Relaxed structures: Cmcm HfSi2(021) on P-62m CaAgP(10-10)

3 cells of HfSi2(021) on 3 of CaAgP(10-10), with [11-2] along [1-213]; the film is strained by +2.4% and −3.9% in the plane and +0.6% along its normal. The learned potential PET-MAD placed the film on the substrate, for up to three pairs of terminations. DFT then relaxed up to 6 Å on each side of the interface, with the rest of the substrate held and the rest of the film rigid, and the same atoms of each slab alone.

The interface (36 Ag, 36 Ca, 24 Hf, 36 P and 48 Si atoms), relaxed in r2SCAN+rVV10:
180
Lattice="4.1728 7.004 0 -8.3456 7.004 0 0 0 50.4" pbc="T T F"
P 0.002 0.016 7.138
Ca -0.001 2.828 7.147
P -4.17 7.02 7.138
P 0.003 7.02 7.138
Ca -4.174 9.832 7.147
Ca -0.001 9.832 7.147
Ag -6.258 5.462 7.288
Ag -2.085 5.462 7.288
Ag 2.088 5.462 7.288
Ag -6.263 7.916 8.614
Ag -2.09 7.916 8.614
Ag 2.083 7.916 8.614
P -2.086 3.493 9.018
P -6.259 10.497 9.018
P -2.086 10.497 9.018
Ca -4.173 5.591 9.622
Ca 0 5.591 9.622
Ca -4.173 12.595 9.622
Ca -0.001 2.028 10.649
Ca -4.173 9.032 10.649
Ca -0.001 9.032 10.649
P -6.26 7.003 11.159
P -2.087 7.003 11.159
P 2.086 7.003 11.159
Ag -2.086 4.381 11.628
Ag 2.086 4.381 11.628
Ag -2.086 11.385 11.628
P -4.173 3.502 13.151
P 0 3.502 13.151
Ca -4.173 6.391 13.151
Ca 0 6.391 13.151
Ag -6.259 8.747 13.151
Ag -2.086 8.747 13.151
Ag 2.086 8.747 13.151
P -4.173 10.506 13.151
Ca -4.173 13.395 13.151
Ag -2.086 4.381 14.674
Ag 2.086 4.381 14.674
Ag -2.086 11.385 14.674
P -6.259 7.004 15.173
P -2.086 7.004 15.173
P 2.086 7.004 15.173
Ca 0 2.057 15.653
Ca -4.173 9.061 15.653
Ca 0 9.061 15.653
Ca -4.173 5.559 16.715
Ca 0 5.559 16.715
Ca -4.173 12.563 16.715
P -2.086 3.502 17.195
P 2.086 3.502 17.195
P -2.086 10.506 17.195
Ag -6.259 7.883 17.694
Ag -2.086 7.883 17.694
Ag 2.086 7.883 17.694
P 0 0 19.217
Ca 0 2.889 19.217
Ag -2.086 5.245 19.217
Ag 2.086 5.245 19.217
P -4.173 7.004 19.217
P 0 7.004 19.217
Ca -4.173 9.893 19.217
Ca 0 9.893 19.217
Ag -2.086 12.249 19.217
Ag -6.259 7.883 20.74
Ag -2.086 7.883 20.74
Ag 2.086 7.883 20.74
P -2.086 3.502 21.239
P 2.086 3.502 21.239
P -2.086 10.506 21.239
Ca -4.173 5.559 21.719
Ca 0 5.559 21.719
Ca -4.173 12.563 21.719
Ca 0 2.057 22.78
Ca -4.173 9.061 22.78
Ca 0 9.061 22.78
P -6.259 7.004 23.261
P -2.086 7.004 23.261
P 2.086 7.004 23.261
Ag -2.086 4.381 23.759
Ag 2.086 4.381 23.759
Ag -2.086 11.385 23.759
Ag -2.089 1.758 25.299
P 0.05 3.488 25.26
Ca -4.163 6.378 25.262
Ca 0.006 6.428 25.293
Ag -6.243 8.723 25.288
Ag -2.105 8.749 25.297
P -4.216 10.488 25.286
P -0.015 10.493 25.302
Ca -4.19 13.401 25.291
Ag -1.95 4.452 26.673
Ag 2.071 4.487 26.709
Ag -2.21 11.407 26.747
P -6.26 6.957 27.246
P -2.097 7.017 27.298
P 2.098 6.987 27.348
Ca 0.127 2.043 27.806
Ca -4.253 9.035 27.819
Ca -0.069 9.044 27.83
Ca -4.125 5.34 28.661
P -2.019 3.466 29
Ca 0.045 5.661 29.085
Ca -4.298 12.489 29.135
P -2.206 10.472 29.215
Ag -6.146 7.469 29.686
Ag 2.133 8.025 29.736
Ag -2.224 7.965 29.809
P -6.279 10.316 29.949
Si 0.632 1.807 30.998
Si -1.702 4.293 31.112
Si -4.345 6.626 31.149
Si -2.682 11.077 31.417
Si -0.056 8.608 31.501
Si 2.663 6.403 31.629
Hf -4.688 9.178 32.087
Hf 0.895 4.404 32.218
Hf -1.833 6.715 32.327
Hf -1.552 1.94 32.512
Hf -4.217 4.25 32.469
Hf -7.062 6.555 32.451
Si -1.97 9.335 33.008
Si 0.791 6.974 33.121
Si -4.788 11.647 33.1
Si 1.266 2.132 33.377
Si -1.496 4.478 33.529
Si -4.27 6.903 33.456
Si -0.255 0.609 34.407
Si -3.046 2.94 34.434
Si -5.789 5.299 34.386
Si -3.916 9.855 34.696
Si 1.652 5.161 34.765
Si -1.136 7.511 34.801
Hf -3.006 5.584 35.45
Hf -5.783 7.919 35.427
Hf -0.205 3.226 35.455
Hf 1.531 7.702 35.746
Hf -1.26 10.053 35.7
Hf -4.03 12.372 35.709
Si -0.326 5.773 36.4
Si -3.115 8.129 36.378
Si -5.894 10.444 36.391
Si 0.179 0.996 36.754
Si -2.603 3.331 36.754
Si -5.384 5.665 36.754
Si 2.809 6.445 37.694
Si 0.028 8.78 37.694
Si -2.754 11.114 37.694
Si 0.54 3.997 38.029
Si -2.242 6.331 38.029
Si -5.024 8.666 38.029
Hf -1.324 2.067 38.698
Hf -4.106 4.402 38.698
Hf -6.888 6.737 38.698
Hf 0.418 6.525 38.978
Hf -2.364 8.86 38.978
Hf -5.146 11.194 38.978
Si -1.429 4.6 39.642
Si -4.211 6.934 39.642
Si -6.993 9.269 39.642
Si 3.263 6.861 40.051
Si 0.482 9.195 40.051
Si -2.3 11.53 40.051
Si 1.725 5.292 40.971
Si -1.057 7.627 40.971
Si -3.839 9.961 40.971
Si -0.611 2.763 41.349
Si -3.393 5.098 41.349
Si -6.175 7.432 41.349
Hf 1.663 7.838 42.016
Hf -1.119 10.172 42.016
Hf -3.901 12.507 42.016
Hf -0.705 5.332 42.197
Hf -3.487 7.667 42.197
Hf -6.269 10.002 42.197
Si 0.316 1.088 42.882
Si -2.465 3.422 42.882
Si -5.247 5.757 42.882
Si 1.855 5.433 43.306
Si -0.927 7.768 43.306
Si -3.709 10.103 43.306

The strained slab of Cmcm HfSi2(021) alone (24 Hf and 48 Si atoms), relaxed in r2SCAN+rVV10:
72
Lattice="4.1728 7.004 0 -8.3456 7.004 0 0 0 25.6" pbc="T T F"
Si 1.109 1.996 6.711
Si -1.673 4.331 6.711
Si -4.455 6.665 6.711
Si 2.658 6.341 7.085
Si -0.124 8.675 7.085
Si -2.906 11.01 7.085
Hf 0.894 4.441 7.82
Hf -1.888 6.776 7.82
Hf -4.67 9.111 7.82
Hf -1.474 1.94 7.993
Hf -4.256 4.275 7.993
Hf -7.038 6.609 7.993
Si 0.802 7.029 8.631
Si -1.98 9.363 8.631
Si -4.762 11.698 8.631
Si 1.219 2.132 9.037
Si -1.562 4.467 9.037
Si -4.344 6.801 9.037
Si -0.295 0.57 9.955
Si -3.077 2.905 9.955
Si -5.859 5.239 9.955
Si 1.642 5.179 10.352
Si -1.14 7.514 10.352
Si -3.922 9.848 10.352
Hf -0.212 3.247 11.02
Hf -2.994 5.582 11.02
Hf -5.776 7.916 11.02
Hf 1.522 7.715 11.325
Hf -1.26 10.049 11.325
Hf -4.042 12.384 11.325
Si -0.325 5.788 11.962
Si -3.107 8.123 11.962
Si -5.889 10.458 11.962
Si 0.177 1.003 12.334
Si -2.604 3.337 12.334
Si -5.386 5.672 12.334
Si 2.808 6.451 13.274
Si 0.026 8.786 13.274
Si -2.756 11.121 13.274
Si 0.538 4.003 13.609
Si -2.244 6.338 13.609
Si -5.026 8.672 13.609
Hf -1.326 2.074 14.279
Hf -4.107 4.409 14.279
Hf -6.889 6.743 14.279
Hf 0.416 6.532 14.558
Hf -2.366 8.866 14.558
Hf -5.148 11.201 14.558
Si 1.351 2.272 15.223
Si -1.431 4.606 15.223
Si -4.213 6.941 15.223
Si 3.262 6.867 15.632
Si 0.48 9.202 15.632
Si -2.302 11.537 15.632
Si 1.723 5.299 16.552
Si -1.059 7.634 16.552
Si -3.841 9.968 16.552
Si -0.613 2.77 16.93
Si -3.394 5.104 16.93
Si -6.176 7.439 16.93
Hf 1.661 7.844 17.596
Hf -1.121 10.179 17.596
Hf -3.903 12.514 17.596
Hf -0.707 5.339 17.777
Hf -3.489 7.673 17.777
Hf -6.271 10.008 17.777
Si 0.315 1.094 18.462
Si -2.467 3.429 18.462
Si -5.249 5.764 18.462
Si 1.853 5.44 18.886
Si -0.929 7.775 18.886
Si -3.711 10.109 18.886

The interface (36 Ag, 36 Ca, 24 Hf, 36 P and 48 Si atoms), relaxed in r2SCAN+rVV10:
180
Lattice="4.1728 7.004 0 -8.3456 7.004 0 0 0 50.4" pbc="T T F"
Ag -6.261 8.211 7.03
Ag -2.088 8.211 7.03
Ag 2.085 8.211 7.03
P -2.086 3.642 7.295
P 2.087 3.642 7.295
P -2.086 10.646 7.295
Ca -4.172 5.488 7.555
Ca 0.001 5.488 7.555
Ca -4.172 12.492 7.555
Ca -0.002 2.212 8.838
Ca -4.175 9.216 8.838
Ca -0.002 9.216 8.838
P -6.26 6.979 9.239
P -2.087 6.979 9.239
P 2.086 6.979 9.239
Ag -2.091 4.417 9.786
Ag 2.081 4.417 9.786
Ag -2.091 11.421 9.786
Ag -2.086 1.753 11.287
Ca -4.174 6.405 11.256
Ca -0.001 6.405 11.256
Ag -6.259 8.757 11.287
Ag -2.086 8.757 11.287
Ca -4.174 13.409 11.256
P -4.171 3.528 11.353
P 0.002 3.528 11.353
P -4.171 10.532 11.353
Ag -2.086 4.381 12.798
Ag 2.086 4.381 12.798
Ag -2.086 11.385 12.798
P -6.259 7.004 13.297
P -2.086 7.004 13.297
P 2.086 7.004 13.297
Ca 0 2.057 13.777
Ca -4.173 9.061 13.777
Ca 0 9.061 13.777
Ca -4.173 5.559 14.838
Ca 0 5.559 14.838
Ca -4.173 12.563 14.838
P -2.086 3.502 15.319
P 2.086 3.502 15.319
P -2.086 10.506 15.319
Ag -6.259 7.883 15.818
Ag -2.086 7.883 15.818
Ag 2.086 7.883 15.818
P 0 0 17.34
Ca 0 2.889 17.34
Ag -2.086 5.245 17.34
Ag 2.086 5.245 17.34
P -4.173 7.004 17.34
P 0 7.004 17.34
Ca -4.173 9.893 17.34
Ca 0 9.893 17.34
Ag -2.086 12.249 17.34
Ag -6.259 7.883 18.863
Ag -2.086 7.883 18.863
Ag 2.086 7.883 18.863
P -2.086 3.502 19.362
P 2.086 3.502 19.362
P -2.086 10.506 19.362
Ca -4.173 5.559 19.843
Ca 0 5.559 19.843
Ca -4.173 12.563 19.843
Ca 0 2.057 20.904
Ca -4.173 9.061 20.904
Ca 0 9.061 20.904
P -6.259 7.004 21.384
P -2.086 7.004 21.384
P 2.086 7.004 21.384
Ag -2.086 4.381 21.883
Ag 2.086 4.381 21.883
Ag -2.086 11.385 21.883
P -4.173 3.502 23.406
P 0 3.502 23.406
Ca -4.173 6.391 23.406
Ca 0 6.391 23.406
Ag -6.259 8.747 23.406
Ag -2.086 8.747 23.406
Ag 2.086 8.747 23.406
P -4.173 10.506 23.406
Ca -4.173 13.395 23.406
Ag -2.058 4.374 24.93
Ag 2.072 4.387 24.94
Ag -2.097 11.404 24.898
P -6.275 7.013 25.419
P -2.067 6.995 25.38
P 2.087 6.998 25.45
Ca -0.027 2.06 25.899
Ca -4.156 9.044 25.877
Ca 0.025 9.058 25.911
Ca -4.143 5.544 26.894
Ca -0.012 5.558 27.034
Ca -4.183 12.584 26.971
P -2.064 10.564 27.375
P -2.103 3.471 27.492
P 2.056 3.46 27.452
Ag -2.01 7.83 27.859
Ag -6.217 7.854 27.934
Ag 2.059 7.843 28.034
P -4.071 7.059 29.239
Ca -4.036 9.84 29.218
Ag 2.135 5.125 29.439
P 0.003 7.198 29.433
Ca -0.065 2.767 29.46
Ag -2.218 5.19 29.5
Ag -6.323 5.358 29.481
Ca -0.194 10.002 29.521
P 4.047 6.834 29.631
Si -0.095 5.492 31.093
Si -2.913 7.816 31.188
Si -5.726 10.181 31.363
Si 0.25 0.626 31.743
Si -2.448 2.933 31.693
Si -5.321 5.223 31.768
Hf -0.207 7.95 32.257
Hf 2.569 5.645 32.388
Hf -2.977 10.296 32.395
Hf -2.583 5.495 32.575
Hf -5.345 7.81 32.629
Hf 0.188 3.155 32.689
Si 2.457 8.192 33.208
Si -0.255 10.495 33.176
Si -3.069 12.865 33.209
Si 0.149 5.727 33.533
Si -2.614 8.038 33.609
Si -5.371 10.41 33.657
Si -1.364 4.195 34.558
Si -4.13 6.478 34.558
Si -6.9 8.825 34.566
Si 3.305 6.392 34.91
Si 0.521 8.721 34.885
Si -2.246 11.032 34.907
Hf 1.445 4.456 35.593
Hf -1.316 6.784 35.584
Hf -4.102 9.104 35.603
Hf -0.975 1.923 35.849
Hf -3.748 4.24 35.872
Hf -6.53 6.57 35.856
Si 1.342 6.989 36.526
Si -1.435 9.32 36.539
Si -4.219 11.653 36.533
Si -0.932 4.538 36.901
Si -3.713 6.872 36.901
Si -6.495 9.207 36.901
Si 0.308 0.648 37.841
Si -2.474 2.982 37.841
Si -5.256 5.317 37.841
Si 2.211 5.204 38.176
Si -0.571 7.538 38.176
Si -3.353 9.873 38.176
Hf 0.347 3.274 38.845
Hf -2.435 5.609 38.845
Hf -5.217 7.944 38.845
Hf 2.089 7.732 39.125
Hf -0.693 10.067 39.125
Hf -3.475 12.401 39.125
Si 0.242 5.807 39.79
Si -2.54 8.141 39.79
Si -5.322 10.476 39.79
Si -2.02 3.398 40.199
Si -4.802 5.733 40.199
Si -7.584 8.068 40.199
Si 3.396 6.499 41.118
Si 0.614 8.834 41.118
Si -2.168 11.169 41.118
Si 1.06 3.97 41.496
Si -1.722 6.305 41.496
Si -4.503 8.639 41.496
Hf -0.839 2.041 42.163
Hf -3.621 4.375 42.163
Hf -6.403 6.71 42.163
Hf 0.966 6.539 42.344
Hf -1.816 8.874 42.344
Hf -4.598 11.208 42.344
Si -0.794 4.629 43.029
Si -3.576 6.964 43.029
Si -6.358 9.299 43.029
Si 3.526 6.64 43.453
Si 0.744 8.975 43.453
Si -2.038 11.31 43.453

The interface (36 Ag, 36 Ca, 24 Hf, 36 P and 48 Si atoms), relaxed in r2SCAN+rVV10:
180
Lattice="4.1728 7.004 0 -8.3456 7.004 0 0 0 50.4" pbc="T T F"
Ca -0.002 1.842 6.837
Ca -4.175 8.846 6.837
Ca -0.002 8.845 6.837
P -6.262 7.099 7.29
P -2.089 7.099 7.29
P 2.083 7.099 7.29
Ag -2.091 4.626 7.924
Ag 2.081 4.626 7.924
Ag -2.091 11.63 7.924
P -4.172 3.505 9.215
P 0 3.505 9.215
Ca -4.176 6.436 9.245
Ca -0.003 6.436 9.245
P -4.172 10.509 9.215
Ca -4.176 13.44 9.245
Ag -2.088 1.778 9.313
Ag -6.261 8.783 9.313
Ag -2.088 8.783 9.313
Ag -2.087 4.391 10.828
Ag 2.085 4.391 10.828
Ag -2.087 11.395 10.828
P -6.261 7.015 11.331
P -2.088 7.015 11.331
P 2.085 7.015 11.331
Ca 0 2.057 11.778
Ca -4.173 9.061 11.778
Ca 0 9.061 11.778
Ca -4.173 5.559 12.839
Ca 0 5.559 12.839
Ca -4.173 12.563 12.839
P -2.086 3.502 13.32
P 2.086 3.502 13.32
P -2.086 10.506 13.32
Ag -6.259 7.883 13.818
Ag -2.086 7.883 13.818
Ag 2.086 7.883 13.818
P 0 0 15.341
Ca 0 2.889 15.341
Ag -2.086 5.245 15.341
Ag 2.086 5.245 15.341
P -4.173 7.004 15.341
P 0 7.004 15.341
Ca -4.173 9.893 15.341
Ca 0 9.893 15.341
Ag -2.086 12.249 15.341
Ag -6.259 7.883 16.864
Ag -2.086 7.883 16.864
Ag 2.086 7.883 16.864
P -2.086 3.502 17.363
P 2.086 3.502 17.363
P -2.086 10.506 17.363
Ca -4.173 5.559 17.844
Ca 0 5.559 17.844
Ca -4.173 12.563 17.844
Ca 0 2.057 18.905
Ca -4.173 9.061 18.905
Ca 0 9.061 18.905
P -6.259 7.004 19.385
P -2.086 7.004 19.385
P 2.086 7.004 19.385
Ag -2.086 4.381 19.884
Ag 2.086 4.381 19.884
Ag -2.086 11.385 19.884
P -4.173 3.502 21.407
P 0 3.502 21.407
Ca -4.173 6.391 21.407
Ca 0 6.391 21.407
Ag -6.259 8.747 21.407
Ag -2.086 8.747 21.407
Ag 2.086 8.747 21.407
P -4.173 10.506 21.407
Ca -4.173 13.395 21.407
Ag -2.086 4.381 22.93
Ag 2.086 4.381 22.93
Ag -2.086 11.385 22.93
P -6.259 7.004 23.429
P -2.086 7.004 23.429
P 2.086 7.004 23.429
Ca 0 2.057 23.909
Ca -4.173 9.061 23.909
Ca 0 9.061 23.909
Ca -4.19 12.544 24.861
Ca -4.15 5.58 24.96
Ca -0.006 5.553 25.019
P 2.092 3.519 25.447
P -2.098 3.502 25.501
P -2.074 10.488 25.472
Ag 2.05 7.898 25.934
Ag -6.21 7.988 25.895
Ag -2.092 7.87 25.982
Ag -6.26 5.456 27.179
P -8.31 7.042 27.188
Ag -2.179 5.346 27.447
Ag 2.184 5.395 27.352
Ca 0.022 2.76 27.537
P -4.254 7.108 27.529
P -0.02 7.066 27.531
Ca -0.076 9.885 27.465
Ca -4.035 9.971 27.546
P -6.072 10.744 29.266
P -2.291 3.565 29.432
Ag -2.006 7.668 29.561
Ca -0.024 5.157 29.653
Ca -4.356 5.457 29.837
Ag -5.6 8.345 29.838
Ca -3.977 13.401 29.825
Ag 1.076 8.226 29.866
P -2.142 10.556 30.214
Si -3.372 9.102 31.346
Si 2.491 4.608 31.386
Si -0.342 7.042 31.555
Si -2.483 4.313 31.696
Si -0.047 2.002 31.865
Si -5.727 6.792 31.905
Hf -0.481 9.549 32.44
Hf -3.26 11.725 32.537
Hf 2.318 7.081 32.559
Hf -2.821 6.878 32.703
Hf -5.683 9.294 32.805
Hf 0.008 4.613 32.88
Si -1.929 2.661 33.372
Si -4.774 5.026 33.403
Si -7.549 7.325 33.422
Si -2.866 9.483 33.719
Si 2.71 4.849 33.825
Si -0.055 7.281 33.831
Si -1.595 5.667 34.721
Si -4.386 7.96 34.699
Si 1.188 3.284 34.765
Si 0.286 10.224 35.015
Si 3.051 7.86 35.102
Si -2.486 12.525 35.058
Hf -1.576 8.281 35.746
Hf 1.199 5.934 35.774
Hf -4.337 10.59 35.763
Hf -1.228 3.4 36.021
Hf -3.999 5.73 36.017
Hf -6.781 8.05 36.045
Si 1.086 8.482 36.7
Si -1.691 10.81 36.708
Si -4.47 13.13 36.714
Si 1.604 3.687 37.069
Si -1.177 6.022 37.069
Si -3.959 8.356 37.069
Si 0.062 2.132 38.009
Si -2.72 4.466 38.009
Si -5.502 6.801 38.009
Si 1.965 6.688 38.344
Si -0.817 9.022 38.344
Si -3.599 11.357 38.344
Hf 0.101 4.758 39.014
Hf -2.681 7.093 39.014
Hf -5.463 9.427 39.014
Hf -2.33 2.212 39.293
Hf -5.112 4.547 39.293
Hf -7.894 6.881 39.293
Si 2.778 4.956 39.958
Si -0.004 7.291 39.958
Si -2.786 9.625 39.958
Si 0.516 2.548 40.367
Si -2.266 4.882 40.367
Si -5.048 7.217 40.367
Si -1.023 0.979 41.287
Si -3.805 3.314 41.287
Si -6.587 5.649 41.287
Si 0.814 5.454 41.665
Si -1.968 7.789 41.665
Si -4.75 10.123 41.665
Hf -1.085 3.525 42.331
Hf -3.867 5.859 42.331
Hf -6.649 8.194 42.331
Hf 0.72 8.023 42.513
Hf -2.062 10.358 42.513
Hf -4.844 12.692 42.513
Si 1.742 3.779 43.197
Si -1.04 6.113 43.197
Si -3.822 8.448 43.197
Si -0.893 1.12 43.621
Si -3.675 3.455 43.621
Si -6.457 5.79 43.621
